Relaxed structures from a DFT study of interstitial H near the interface of amorphous HfO2 on amorphous In3GaZn2O8

They can include metastable forms and reference structures, such as a clean host or a free molecule. Learned potentials proposed many of the starting structures, and made any amorphous part.

A periodic cell (Ga10HHf40In30O160Zn20, charge +1), relaxed in r2SCAN:
261
Lattice="11 0 0 0 11 0 0 0 26.6804" pbc="T T T"
O 4.325 5.718 0.338
In 1.711 9.246 0.276
O 5.046 10.997 0.526
Ga 0.829 4.073 0.749
O 3.455 8.243 0.741
In 9.613 1.826 0.949
O 10.505 5.388 0.924
Zn 5.034 1.872 1.06
O 0.385 7.781 1.141
O 6.969 5.289 1.437
Zn 6.892 7.388 1.431
O 7.419 9.626 1.477
O 8.841 7.324 1.604
In 9.611 9.377 1.804
O 0.548 2.611 1.914
O 0.699 10.199 1.93
In 1.852 0.951 2.017
O 1.917 5.017 2.031
In 4.842 9.49 1.965
In 3.639 6.481 2.117
Zn 7.207 0.412 2.218
In 8.855 5.254 2.328
O 3.535 2.173 2.389
Ga 0.713 6.443 2.41
O 9.223 0.397 2.482
O 6.363 2.251 2.529
Zn 5.889 4.104 2.46
O 9.1 3.191 2.757
O 5.367 7.591 2.772
O 3.128 10.412 2.962
Zn 2.997 3.772 3.346
O 2.102 7.312 3.312
O 4.565 5.001 3.493
O 5.806 10.69 3.525
O 10.501 5.874 3.679
In 1.554 9.229 3.73
Zn 4.303 0.892 3.758
O 10.269 9.079 3.909
Zn 7.719 2.397 3.953
In 10.948 3.431 3.955
O 0.686 1.309 4.221
O 7.875 5.625 4.229
In 9.965 0.135 4.509
In 5.761 6.567 4.654
In 9.235 7.364 4.675
O 1.829 3.837 4.888
O 7.273 8.073 4.92
O 8.021 0.679 4.956
In 6.657 9.942 5.313
O 3.545 1.456 5.391
O 9.762 3.654 5.641
O 7.03 3.077 5.662
O 3.854 6.889 5.737
Ga 8.053 4.64 5.832
O 1.861 9.187 5.793
In 1.563 1.448 6.151
In 2.604 5.254 6.239
O 6.277 5.466 6.343
O 4.734 9.751 6.297
O 10.726 0.127 6.504
Ga 3.401 8.466 6.543
O 9.872 7.99 6.556
Ga 4.255 0.48 6.781
Zn 5.462 3.577 6.849
Zn 0.298 9.234 6.929
In 7.628 1.436 6.953
O 7.457 10.362 7.213
O 5.564 1.574 7.415
O 8.772 5.37 7.416
O 0.947 5.584 7.408
O 3.788 4.197 7.526
In 10.507 4.023 7.656
O 2.716 0.46 7.761
O 0.843 2.367 7.925
Ga 9.073 7.118 7.918
O 9.053 2.344 8.104
Zn 6.398 6.038 8.136
O 2.992 8.172 8.365
In 10.354 0.626 8.538
O 7.476 7.598 8.738
O 6.341 4.064 8.792
O 0.548 9.779 8.832
Zn 1.245 6.568 9.016
In 7.039 9.743 9.119
O 10.291 7.063 9.31
In 2.653 10.061 9.334
Zn 5.4 1.296 9.409
Zn 2.098 2.115 9.382
In 4.35 4.437 9.583
O 4.874 10.377 9.611
O 7.268 1.121 9.706
O 9.105 10.024 9.734
In 8.014 3.367 9.768
O 10.039 4.285 9.796
O 5.277 6.41 9.764
O 3.993 2.437 9.899
O 2.63 5.602 10.132
Ga 10.562 8.817 10.219
In 3.599 7.452 10.356
O 10.459 1.243 10.495
O 2.314 0.528 10.717
O 1.297 7.844 10.668
Ga 9.738 5.925 10.826
In 6.957 7.088 10.975
O 6.597 9.132 11.143
In 8.569 0.58 11.243
O 1.665 3.021 11.192
O 7.954 5.253 11.151
O 9.07 7.652 11.419
In 10.621 3.069 11.614
O 3.493 9.053 11.64
Ga 5.074 10.108 11.59
Zn 0.789 0.412 11.845
O 8.502 2.701 11.764
In 3.572 1.959 11.95
O 4.074 4.128 12.046
O 10.928 9.664 11.993
In 2.057 4.87 12.074
O 5.411 0.883 12.231
O 10.856 5.257 12.179
O 5.57 6.762 12.601
In 1.475 8.329 12.739
Zn 8.069 4.224 12.912
O 8.133 10.7 13.036
O 10.797 1.492 13.134
In 9.255 8.87 13.073
Ga 5.041 5.124 13.22
O 2.258 6.468 13.443
O 2.585 0.994 13.547
O 5.188 9.87 13.673
O 6.399 4.033 13.773
O 1.192 3.903 13.93
O 10.718 7.583 13.899
Zn 5.739 8.041 13.977
Hf 6.339 0.442 14.224
O 9.167 4.78 14.418
Hf 0.094 5.665 14.389
O 7.759 8.09 14.403
Zn 3.358 10.388 14.368
Zn 9.751 0.713 14.671
Hf 1.165 2.036 14.683
O 2.273 8.764 14.689
O 4.337 5.311 14.954
O 5.171 1.924 15.081
H 7.792 8.674 15.184
O 8.055 0.389 15.404
Hf 3.116 6.962 15.396
O 0.453 10.936 15.372
O 10.382 2.434 15.616
Zn 8.337 6.558 15.566
Hf 5.802 3.894 15.748
O 4.89 7.972 15.699
O 1.533 5.833 15.956
O 2.43 2.388 16.227
O 5.822 10.758 16.168
O 7.49 2.81 16.339
O 10.073 5.966 16.279
O 3.083 10.74 16.306
Hf 9.269 3.883 16.424
O 6.908 5.473 16.365
Hf 1.337 9.742 16.675
Hf 4.319 1.217 16.857
O 7.64 7.972 17.011
Hf 5.778 8.952 17.239
Hf 7.775 0.935 17.327
O 4.658 3.404 17.331
O 2.491 7.841 17.318
O 10.789 8.306 17.39
O 0.104 4.077 17.615
Hf 0.652 6.446 17.721
O 9.456 10.69 17.669
Hf 1.986 3.32 17.922
O 8.601 4.657 18.194
O 5.93 1.281 18.31
O 9.218 2.082 18.255
Hf 9.023 8.813 18.345
Hf 7.045 6.024 18.352
O 5.292 7.392 18.445
O 4.465 9.914 18.542
O 7.201 10.03 18.533
O 1.266 10.671 18.475
O 3.344 1.889 18.677
O 2.169 5.165 18.762
O 0.879 2.126 19.144
Hf 10.462 0.561 19.245
O 5.959 4.817 19.348
Hf 5.215 2.999 19.446
Hf 10.017 3.676 19.446
Hf 3.569 8.151 19.382
O 10.652 5.863 19.518
O 8.316 7.189 19.485
O 1.452 7.702 19.739
O 9.989 9.483 20.009
Hf 2.48 0.67 20.09
Hf 5.892 10.711 20.061
O 6.801 2.427 20.507
O 4.494 1.04 20.731
O 9.797 1.938 20.717
O 8.672 4.506 20.726
Hf 1.5 5.764 20.672
O 3.598 6.593 20.677
O 2.693 9.695 20.734
O 5.074 9.051 20.926
O 0.617 0.175 21.015
O 4.263 3.689 21.14
O 0.451 3.987 21.055
Hf 9.268 6.346 21.15
Hf 0.68 9.067 21.205
O 7.325 10.67 21.405
O 2.277 1.919 21.72
O 0.078 6.974 21.895
Hf 7.47 3.467 22.001
Hf 0.294 2.132 22.092
O 8.006 7.613 22.098
Hf 4.383 5.488 22.22
O 6.395 5.191 22.392
O 2.242 5.625 22.556
Hf 3.89 9.123 22.599
Hf 4.127 2.143 22.655
Hf 8.189 9.525 22.681
O 1.944 8.554 22.828
O 10.204 9.396 22.809
O 4.172 0.024 23.121
O 8.843 5.362 23.089
O 6.17 2.348 23.26
O 8.877 2.602 23.286
O 4.788 7.358 23.286
O 4.019 4.046 23.625
O 0.588 0.662 23.737
O 0.423 3.239 23.82
Hf 7.243 6.577 23.811
Hf 1.336 6.861 23.842
O 7.258 8.637 24.278
O 8.597 10.912 24.278
Hf 9.714 4.191 24.545
O 3.199 1.832 24.567
Hf 7.498 1.699 24.694
Hf 10.494 10.239 24.705
O 6.115 0.176 24.934
O 10.914 5.898 24.914
O 3.727 9.186 24.869
O 5.741 5.78 25.008
O 2.787 6.292 25.067
Hf 4.107 0.108 25.267
Hf 1.162 1.883 25.28
O 0.572 8.491 25.254
O 8.041 3.497 25.51
O 8.385 6.26 25.508
Hf 3.853 4.296 25.596
Hf 4.469 7.367 25.6
Hf 7.269 9.873 26.081
O 10.827 0.557 26.217
O 10.591 3.119 26.201
O 9.278 9.135 26.227
O 5.298 3.125 26.329
O 2.162 3.501 26.292
Zn 6.753 4.68 26.309
Hf 10.018 7.103 26.359
O 2.368 0.301 26.517
O 6.019 8.281 26.571
O 7.898 0.953 26.671

A periodic cell (Ga10HHf40In30O160Zn20, charge -1), relaxed in r2SCAN:
261
Lattice="11 0 0 0 11 0 0 0 26.6804" pbc="T T T"
O 4.341 5.747 0.325
In 1.721 9.257 0.258
O 5.059 0.015 0.517
Ga 0.84 4.086 0.745
O 3.469 8.266 0.726
O 10.507 5.398 0.91
In 9.624 1.838 0.957
Zn 5.07 1.881 1.085
O 0.398 7.793 1.125
O 7 5.304 1.431
Zn 6.899 7.395 1.425
O 7.41 9.661 1.48
O 8.848 7.345 1.585
In 9.607 9.395 1.793
O 0.585 2.615 1.919
O 0.696 10.219 1.898
In 1.882 0.956 1.986
O 1.939 5.057 1.982
In 4.859 9.51 1.96
In 3.655 6.509 2.108
Zn 7.215 0.418 2.291
In 8.88 5.263 2.34
O 3.571 2.161 2.421
Ga 0.726 6.46 2.403
O 9.229 0.41 2.487
O 6.428 2.276 2.515
Zn 5.931 4.12 2.469
O 9.138 3.197 2.759
O 5.379 7.611 2.761
O 3.122 10.412 2.935
Zn 3.025 3.802 3.296
O 2.109 7.346 3.287
O 4.596 5.022 3.466
O 5.778 10.71 3.546
O 10.5 5.925 3.663
In 1.525 9.254 3.705
Zn 4.236 0.857 3.841
O 10.254 9.088 3.884
Zn 7.753 2.434 3.983
In 10.991 3.376 3.989
O 7.875 5.614 4.236
O 0.683 1.268 4.268
In 9.935 0.121 4.531
In 5.758 6.58 4.674
In 9.228 7.372 4.668
O 1.853 3.948 4.786
O 7.273 8.099 4.859
O 7.996 0.688 4.957
In 6.627 9.942 5.334
O 3.483 1.342 5.491
O 9.775 3.643 5.63
O 7.033 3.091 5.685
O 3.822 6.91 5.67
O 1.829 9.291 5.758
Ga 8.065 4.647 5.86
In 1.525 1.159 6.244
In 2.603 5.259 6.23
O 4.722 9.705 6.319
O 6.303 5.517 6.378
O 10.647 0.037 6.53
O 9.885 7.941 6.543
Ga 3.336 8.463 6.527
Ga 4.244 0.407 6.909
Zn 5.487 3.59 6.886
In 7.605 1.421 6.986
Zn 0.306 9.166 6.989
O 7.434 10.347 7.221
O 5.545 1.571 7.423
O 8.814 5.312 7.434
O 3.813 4.232 7.516
O 0.996 5.528 7.46
In 10.562 3.974 7.667
O 2.711 0.288 7.887
O 0.846 2.26 7.93
Ga 9.116 7.058 7.927
O 9.074 2.322 8.077
Zn 6.368 6.052 8.21
O 2.816 8.085 8.26
In 10.289 0.57 8.583
O 7.519 7.556 8.729
O 6.33 4.065 8.793
O 0.476 9.753 8.869
Zn 1.435 6.715 8.976
In 7.004 9.63 9.113
O 10.388 7.004 9.254
Zn 5.411 1.291 9.446
Zn 2.102 1.96 9.39
In 2.614 9.806 9.506
In 4.315 4.448 9.576
O 4.965 10.367 9.573
O 7.285 1.214 9.703
O 9.026 10.027 9.741
In 8.008 3.347 9.763
O 10.035 4.229 9.793
O 3.981 2.432 9.898
O 5.293 6.396 9.865
O 2.636 5.633 10.219
Ga 10.485 8.783 10.267
O 10.406 1.193 10.535
O 2.296 0.463 10.741
O 1.254 7.953 10.716
Ga 9.787 5.904 10.761
In 3.744 7.182 11.077
O 1.632 2.962 11.187
O 7.996 5.242 11.153
In 6.986 7.04 11.164
O 6.599 9.071 11.185
In 8.495 0.556 11.278
O 9.164 7.66 11.304
O 3.465 9.14 11.487
In 10.585 3.028 11.604
Ga 5.087 10.106 11.575
O 8.478 2.685 11.78
Zn 0.752 0.381 11.865
In 3.59 1.913 11.954
O 4.039 4.078 12.097
In 2.007 4.788 12.1
O 10.785 9.689 12.09
O 5.456 0.857 12.221
O 10.842 5.237 12.175
O 5.286 6.8 12.572
In 1.311 8.338 12.782
Zn 8.035 4.217 12.908
In 9.096 8.734 13.116
O 8.094 10.636 13.069
O 10.79 1.511 13.165
O 2.508 6.574 13.217
Ga 4.948 5.128 13.279
O 2.56 1.022 13.555
O 4.996 9.816 13.59
O 6.379 4.138 13.793
O 7.708 7.334 13.76
O 10.681 7.507 13.897
O 1.205 3.927 13.953
Zn 5.952 8.136 14.049
Hf 6.374 0.21 14.286
Zn 3.284 10.39 14.333
O 9.196 4.569 14.418
Hf 10.961 5.587 14.382
Zn 9.763 0.716 14.681
Hf 1.154 2.047 14.702
O 2.181 8.765 14.692
O 4.266 5.265 15.012
H 6.931 9.388 14.986
O 5.211 1.903 15.105
Hf 3.108 6.975 15.33
O 8.069 0.55 15.424
O 0.458 10.947 15.385
Zn 8.225 6.654 15.468
O 10.42 2.436 15.693
Hf 5.797 3.858 15.75
O 4.848 7.941 15.672
O 1.466 5.894 15.85
O 2.436 2.401 16.235
O 9.978 5.958 16.251
O 3.08 10.748 16.286
O 5.796 10.856 16.297
O 7.462 2.844 16.447
Hf 9.242 3.878 16.445
O 6.926 5.439 16.372
Hf 1.351 9.743 16.664
Hf 4.319 1.23 16.858
O 7.696 7.898 17.011
Hf 5.882 8.943 17.08
Hf 7.777 0.953 17.347
O 2.491 7.824 17.292
O 4.637 3.421 17.352
O 10.8 8.302 17.37
O 0.13 4.129 17.613
Hf 0.631 6.429 17.652
O 9.484 10.705 17.667
Hf 2.019 3.336 17.921
O 8.627 4.669 18.238
O 9.239 2.096 18.278
Hf 7.074 6.039 18.322
Hf 9.04 8.819 18.322
O 5.947 1.302 18.372
O 5.346 7.431 18.384
O 4.501 9.901 18.498
O 7.236 10.017 18.493
O 1.289 10.68 18.482
O 3.354 1.91 18.7
O 2.184 5.205 18.721
O 0.889 2.149 19.132
Hf 10.486 0.575 19.235
O 5.96 4.855 19.339
Hf 3.628 8.159 19.305
Hf 5.242 3.029 19.443
Hf 10.051 3.692 19.444
O 10.678 5.895 19.514
O 8.338 7.211 19.491
O 1.487 7.737 19.744
O 10.017 9.488 19.995
Hf 5.89 10.688 19.994
Hf 2.504 0.677 20.089
O 6.829 2.504 20.53
Hf 1.532 5.805 20.632
O 3.633 6.598 20.638
O 4.528 1.035 20.736
O 9.829 1.954 20.727
O 2.73 9.714 20.726
O 8.734 4.523 20.759
O 5.094 9.036 20.904
O 0.643 0.193 21.013
O 0.503 4.006 21.042
O 4.272 3.702 21.138
Hf 9.293 6.377 21.129
Hf 0.711 9.085 21.179
O 7.337 10.666 21.35
O 2.308 1.928 21.722
O 0.097 6.998 21.893
Hf 7.496 3.518 22.019
Hf 0.329 2.161 22.079
O 8.03 7.635 22.101
Hf 4.393 5.508 22.193
O 6.406 5.231 22.384
O 2.266 5.662 22.532
Hf 4.159 2.155 22.641
Hf 3.91 9.142 22.566
Hf 8.2 9.554 22.654
O 1.963 8.579 22.822
O 10.214 9.422 22.796
O 4.199 0.034 23.118
O 8.845 5.381 23.104
O 6.192 2.38 23.273
O 8.9 2.625 23.3
O 4.796 7.379 23.279
O 4.035 4.067 23.617
O 0.607 0.682 23.73
O 0.441 3.262 23.82
Hf 7.254 6.611 23.804
Hf 1.347 6.883 23.818
O 7.261 8.674 24.263
O 8.609 10.938 24.254
Hf 9.73 4.212 24.546
O 3.216 1.845 24.555
Hf 7.523 1.723 24.693
Hf 10.502 10.261 24.685
O 6.13 0.204 24.93
O 10.927 5.922 24.905
O 3.733 9.207 24.866
O 5.755 5.8 25
O 2.795 6.312 25.054
O 0.577 8.515 25.239
Hf 4.124 0.126 25.257
Hf 1.177 1.9 25.272
O 8.057 3.523 25.517
O 8.39 6.298 25.506
Hf 3.867 4.318 25.586
Hf 4.479 7.389 25.586
Hf 7.275 9.901 26.078
O 10.839 0.576 26.204
O 10.608 3.129 26.205
O 9.283 9.162 26.22
O 5.299 3.149 26.349
O 2.177 3.515 26.285
Zn 6.759 4.702 26.305
Hf 10.026 7.123 26.353
O 2.382 0.322 26.51
O 6.036 8.296 26.56
O 7.927 0.968 26.651

A periodic cell (Ga10HHf40In30O160Zn20, net moment 1 μB), relaxed in r2SCAN:
261
Lattice="11 0 0 0 11 0 0 0 26.6804" pbc="T T T"
O 4.333 5.724 0.316
In 1.722 9.251 0.294
O 5.06 10.975 0.495
Ga 0.826 4.071 0.74
O 3.482 8.249 0.709
O 10.491 5.374 0.892
In 9.607 1.825 0.956
Zn 5.051 1.848 1.069
O 0.411 7.754 1.114
O 6.978 5.282 1.424
Zn 6.898 7.383 1.429
O 7.414 9.641 1.475
O 8.849 7.325 1.563
In 9.621 9.369 1.81
O 0.549 2.608 1.897
O 0.706 10.181 1.929
O 1.93 5.025 1.997
In 4.845 9.499 1.977
In 1.829 0.947 2.092
In 3.66 6.478 2.107
Zn 7.228 0.379 2.33
In 8.866 5.255 2.326
O 3.547 2.152 2.4
Ga 0.736 6.445 2.413
O 9.237 0.387 2.479
O 6.387 2.232 2.517
Zn 5.923 4.09 2.479
O 9.109 3.187 2.747
O 5.38 7.594 2.753
O 3.128 10.396 2.97
Zn 3.013 3.775 3.328
O 2.127 7.318 3.297
O 4.582 5.002 3.475
O 5.791 10.672 3.56
O 10.512 5.874 3.662
Zn 4.29 0.88 3.798
In 1.565 9.218 3.784
O 10.28 9.06 3.902
Zn 7.742 2.408 3.96
In 10.958 3.423 3.968
O 0.702 1.289 4.22
O 7.881 5.617 4.221
In 9.971 0.111 4.528
In 5.761 6.569 4.663
In 9.242 7.358 4.692
O 8.022 0.671 4.945
O 1.845 3.849 4.857
O 7.275 8.071 4.91
O 3.528 1.387 5.442
In 6.65 9.927 5.357
O 7.038 3.078 5.659
O 9.774 3.667 5.652
Ga 8.066 4.644 5.838
O 3.865 6.885 5.755
O 1.881 9.16 5.848
In 1.557 1.393 6.192
In 2.604 5.246 6.23
O 6.294 5.464 6.346
O 4.75 9.712 6.387
O 10.738 0.11 6.522
O 9.882 8.004 6.56
Ga 3.409 8.429 6.629
Zn 5.473 3.572 6.845
Ga 4.248 0.44 6.855
In 7.634 1.44 6.951
Zn 0.317 9.224 6.982
O 7.489 10.367 7.229
O 5.567 1.566 7.421
O 8.784 5.373 7.426
O 0.987 5.586 7.445
O 3.788 4.169 7.508
In 10.535 4.035 7.673
O 2.713 0.418 7.847
O 0.845 2.355 7.944
Ga 9.111 7.119 7.929
O 9.063 2.344 8.104
Zn 6.441 6.039 8.138
O 2.976 8.107 8.453
In 10.337 0.613 8.559
O 6.347 4.055 8.785
O 7.514 7.601 8.756
O 0.533 9.773 8.89
Zn 1.371 6.7 8.986
In 7.034 9.731 9.123
O 10.366 7.05 9.28
Zn 5.402 1.325 9.417
Zn 2.11 2.08 9.39
In 2.642 9.995 9.444
In 4.342 4.452 9.54
O 4.902 10.401 9.62
O 7.266 1.162 9.731
O 5.317 6.402 9.74
In 8.011 3.354 9.77
O 10.029 4.278 9.807
O 9.082 10.046 9.751
O 3.991 2.458 9.927
O 2.666 5.644 10.179
Ga 10.52 8.802 10.277
O 10.438 1.248 10.517
In 3.718 7.402 10.588
O 2.3 0.541 10.766
Ga 9.779 5.942 10.791
O 1.271 7.887 10.755
In 6.974 7.089 11.008
O 1.647 3.028 11.206
O 7.981 5.287 11.165
O 6.587 9.118 11.163
In 8.551 0.58 11.261
O 9.139 7.688 11.347
In 10.607 3.08 11.608
O 3.457 9.157 11.61
Ga 5.081 10.141 11.584
Zn 0.739 0.399 11.836
O 8.495 2.712 11.788
In 3.552 1.962 11.975
O 4.025 4.096 12.119
In 2.037 4.885 12.072
O 10.83 9.699 12.081
O 5.415 0.902 12.249
O 10.86 5.28 12.186
O 5.248 6.837 12.444
In 1.39 8.37 12.795
Zn 8.103 4.275 12.901
In 9.132 8.808 13.116
O 8.07 10.71 13.052
O 10.808 1.516 13.158
Ga 4.977 5.184 13.203
O 2.242 6.505 13.471
O 2.633 1.008 13.638
O 5.166 9.864 13.672
O 6.423 4.221 13.753
O 1.215 3.928 13.947
O 10.694 7.594 13.948
Zn 5.806 8.036 13.909
O 7.67 7.713 14.04
Hf 6.351 0.418 14.191
O 9.251 4.679 14.409
Hf 0.083 5.675 14.388
Zn 3.376 10.375 14.414
Zn 9.753 0.741 14.674
Hf 1.166 2.071 14.67
O 2.235 8.806 14.755
O 5.243 1.996 15.029
O 4.333 5.342 14.972
O 8.057 0.438 15.409
Hf 3.103 6.965 15.391
O 0.453 10.957 15.391
Zn 8.335 6.715 15.494
O 4.884 7.981 15.646
O 10.418 2.432 15.68
Hf 5.859 3.973 15.705
O 1.526 5.834 15.975
O 2.465 2.427 16.212
O 5.787 10.78 16.158
O 7.505 2.845 16.343
O 10.039 6 16.273
Hf 9.277 3.915 16.398
O 6.973 5.503 16.364
O 3.098 10.757 16.434
Hf 1.271 9.738 16.662
Hf 4.348 1.37 16.766
O 7.684 7.965 17.002
Hf 5.882 8.893 17.118
Hf 7.773 0.964 17.311
O 4.707 3.445 17.294
O 2.506 7.836 17.345
O 10.792 8.317 17.399
O 0.093 4.113 17.619
H 3.771 10.195 17.627
Hf 0.627 6.434 17.721
O 9.449 10.696 17.669
Hf 1.961 3.335 17.907
O 8.611 4.653 18.199
O 5.903 1.298 18.274
O 9.204 2.075 18.283
Hf 7.089 6.018 18.346
Hf 9.023 8.827 18.349
O 5.324 7.436 18.401
O 4.366 9.891 18.406
O 7.175 10.037 18.523
O 1.25 10.677 18.474
O 3.342 1.938 18.659
O 2.173 5.162 18.763
O 0.865 2.136 19.129
Hf 10.453 0.566 19.249
O 5.968 4.832 19.342
Hf 3.546 8.09 19.345
Hf 5.208 3.022 19.423
Hf 10.011 3.673 19.446
O 10.65 5.854 19.528
O 8.339 7.196 19.481
O 1.445 7.68 19.736
O 9.98 9.497 20.016
Hf 2.47 0.696 20.076
Hf 5.957 10.786 20.072
O 6.785 2.38 20.477
O 4.475 1.04 20.695
O 9.793 1.936 20.727
O 8.659 4.502 20.714
Hf 1.497 5.748 20.678
O 3.622 6.582 20.655
O 2.697 9.691 20.675
O 5.082 9.116 20.811
O 0.624 0.178 21.013
O 4.275 3.694 21.128
O 0.443 3.987 21.059
Hf 9.278 6.337 21.16
Hf 0.693 9.069 21.194
O 7.341 10.711 21.424
O 2.272 1.934 21.707
O 0.09 6.973 21.893
Hf 7.471 3.437 21.976
Hf 0.286 2.13 22.111
O 8.01 7.616 22.075
Hf 4.403 5.488 22.226
O 6.414 5.165 22.385
O 2.26 5.638 22.544
Hf 3.918 9.127 22.545
Hf 4.127 2.143 22.645
Hf 8.22 9.522 22.673
O 1.976 8.561 22.793
O 10.229 9.384 22.803
O 4.184 0.021 23.081
O 8.868 5.375 23.07
O 6.173 2.332 23.228
O 4.842 7.372 23.212
O 8.889 2.607 23.262
O 4.03 4.042 23.615
O 0.591 0.667 23.733
O 0.431 3.243 23.819
Hf 7.257 6.577 23.8
Hf 1.349 6.879 23.841
O 8.622 10.917 24.246
O 7.297 8.64 24.26
O 3.207 1.821 24.541
Hf 9.72 4.201 24.545
Hf 7.513 1.689 24.676
Hf 10.507 10.236 24.713
O 3.767 9.175 24.812
O 6.127 0.17 24.905
O 10.935 5.901 24.9
O 5.746 5.785 24.982
O 2.815 6.302 25.03
Hf 4.115 0.096 25.248
O 0.596 8.496 25.238
Hf 1.173 1.871 25.291
O 8.025 3.505 25.467
O 8.405 6.242 25.48
Hf 3.858 4.298 25.592
Hf 4.489 7.379 25.598
Hf 7.277 9.888 26.087
O 10.837 0.547 26.215
O 10.584 3.104 26.185
O 9.287 9.137 26.214
O 5.287 3.119 26.328
O 2.158 3.51 26.268
Zn 6.747 4.672 26.303
Hf 10.026 7.1 26.355
O 2.378 0.288 26.479
O 6.061 8.262 26.537
O 7.923 0.954 26.621
